Relaxed crystal structures

RbDyZnTe3 (Cmcm), relaxed in PBE:
{"group": "Cmcm", "cell": {"a": 4.414, "b": 16.631, "c": 11.707}, "sites": [["Rb", "4c", 0, 0.7506, 0.25], ["Dy", "4a", 0, 0, 0], ["Zn", "4c", 0, 0.4654, 0.25], ["Te", "8f", 0, 0.377, 0.0607], ["Te", "4c", 0, 0.0653, 0.25]]}

RbYZnTe3 (Cmcm), relaxed in PBE:
{"group": "Cmcm", "cell": {"a": 4.416, "b": 16.625, "c": 11.716}, "sites": [["Rb", "4c", 0, 0.7506, 0.25], ["Y", "4a", 0, 0, 0], ["Zn", "4c", 0, 0.4655, 0.25], ["Te", "8f", 0, 0.377, 0.0608], ["Te", "4c", 0, 0.0654, 0.25]]}

Rb2TeBr6 (Fm-3m), relaxed in PBE:
{"group": "Fm-3m", "cell": {"a": 11.105}, "sites": [["Rb", "8c", 0.25, 0.25, 0.25], ["Te", "4a", 0, 0, 0], ["Br", "24e", 0.2463, 0, 0]]}

Rb2SnBr6 (Fm-3m), relaxed in PBE:
{"group": "Fm-3m", "cell": {"a": 11.008}, "sites": [["Rb", "8c", 0.25, 0.25, 0.25], ["Sn", "4a", 0, 0, 0], ["Br", "24e", 0.2408, 0, 0]]}

RbGeBr3 (R3m), relaxed in PBE:
{"group": "R3m", "cell": {"a": 7.835, "c": 10.671}, "sites": [["Rb", "3a", 0, 0, 0], ["Ge", "3a", 0, 0, 0.5213], ["Br", "9b", 0.1624, -0.1624, 0.3986]]}

CsGeBr3 (R3m), relaxed in PBE:
{"group": "R3m", "cell": {"a": 8.029, "c": 10.275}, "sites": [["Cs", "3a", 0, 0, 0], ["Ge", "3a", 0, 0, 0.4784], ["Br", "9b", 0.1589, -0.1589, 0.3505]]}
